Relaxed crystal structures

NaHg4SbTe3 (P-43m), relaxed in r2SCAN+rVV10:
{"group": "P-43m", "cell": {"a": 6.639}, "sites": [["Na", "1b", 0.5, 0.5, 0.5], ["Hg", "4e", 0.2329, 0.2329, 0.2329], ["Sb", "1a", 0, 0, 0], ["Te", "3c", 0, 0.5, 0.5]]}

AgHg4SbTe3 (P-43m), relaxed in r2SCAN+rVV10:
{"group": "P-43m", "cell": {"a": 6.583}, "sites": [["Ag", "1b", 0.5, 0.5, 0.5], ["Hg", "4e", 0.2356, 0.2356, 0.2356], ["Sb", "1a", 0, 0, 0], ["Te", "3c", 0, 0.5, 0.5]]}

KHg4SbTe3 (P-43m), relaxed in r2SCAN+rVV10:
{"group": "P-43m", "cell": {"a": 6.752}, "sites": [["K", "1b", 0.5, 0.5, 0.5], ["Hg", "4e", 0.2295, 0.2295, 0.2295], ["Sb", "1a", 0, 0, 0], ["Te", "3c", 0, 0.5, 0.5]]}

LiHg4SbTe3 (P-43m), relaxed in r2SCAN+rVV10:
{"group": "P-43m", "cell": {"a": 6.58}, "sites": [["Li", "1b", 0.5, 0.5, 0.5], ["Hg", "4e", 0.2351, 0.2351, 0.2351], ["Sb", "1a", 0, 0, 0], ["Te", "3c", 0, 0.5, 0.5]]}

Na2AuHgSbTe (P-6m2), relaxed in r2SCAN+rVV10:
{"group": "P-6m2", "cell": {"a": 4.71, "c": 8.429}, "sites": [["Na", "2g", 0, 0, 0.2383], ["Au", "1c", "1/3", "2/3", 0], ["Te", "1e", "2/3", "1/3", 0], ["Sb", "1d", "1/3", "2/3", 0.5], ["Hg", "1f", "2/3", "1/3", 0.5]]}

Hg2InSbTe2 (P3m1), relaxed in r2SCAN+rVV10:
{"group": "P3m1", "cell": {"a": 4.666, "c": 11.191}, "sites": [["Sb", "1a", 0, 0, 0], ["Hg", "1b", "1/3", "2/3", 0.0366], ["Te", "1b", "1/3", "2/3", 0.3092], ["Hg", "1c", "2/3", "1/3", 0.3771], ["Te", "1c", "2/3", "1/3", 0.6462], ["In", "1a", 0, 0, 0.7531]]}

NaMgHgSbTe (P3m1), relaxed in r2SCAN+rVV10:
{"group": "P3m1", "cell": {"a": 4.692, "c": 7.902}, "sites": [["Na", "1a", 0, 0, 0], ["Sb", "1b", "1/3", "2/3", 0.2739], ["Hg", "1c", "2/3", "1/3", 0.229], ["Mg", "1b", "1/3", "2/3", 0.6297], ["Te", "1c", "2/3", "1/3", 0.7604]]}

NaHg4SbTe3 (P-43m), relaxed in r2SCAN:
{"group": "P-43m", "cell": {"a": 6.688}, "sites": [["Na", "1b", 0.5, 0.5, 0.5], ["Hg", "4e", 0.2326, 0.2326, 0.2326], ["Sb", "1a", 0, 0, 0], ["Te", "3c", 0, 0.5, 0.5]]}

NaHg4SbTe3 (I-4c2), relaxed in r2SCAN+rVV10:
{"group": "I-4c2", "cell": {"a": 8.87, "c": 13.537}, "sites": [["Na", "4b", 0, 0, 0], ["Hg", "16i", 0.1333, 0.2789, 0.1422], ["Sb", "4c", 0, 0.5, 0.25], ["Te", "4a", 0, 0, 0.25], ["Te", "8h", 0.1729, 0.6729, 0]]}

NaHg4SbTe3 (R3), relaxed in r2SCAN+rVV10:
{"group": "R3", "cell": {"a": 9.405, "c": 11.238}, "sites": [["Sb", "3a", 0, 0, 0], ["Na", "3a", 0, 0, 0.5246], ["Hg", "3a", 0, 0, 0.2406], ["Hg", "9b", 0.2938, 0.2346, 0.9161], ["Te", "9b", 0.6724, 0.8057, 0.3461]]}
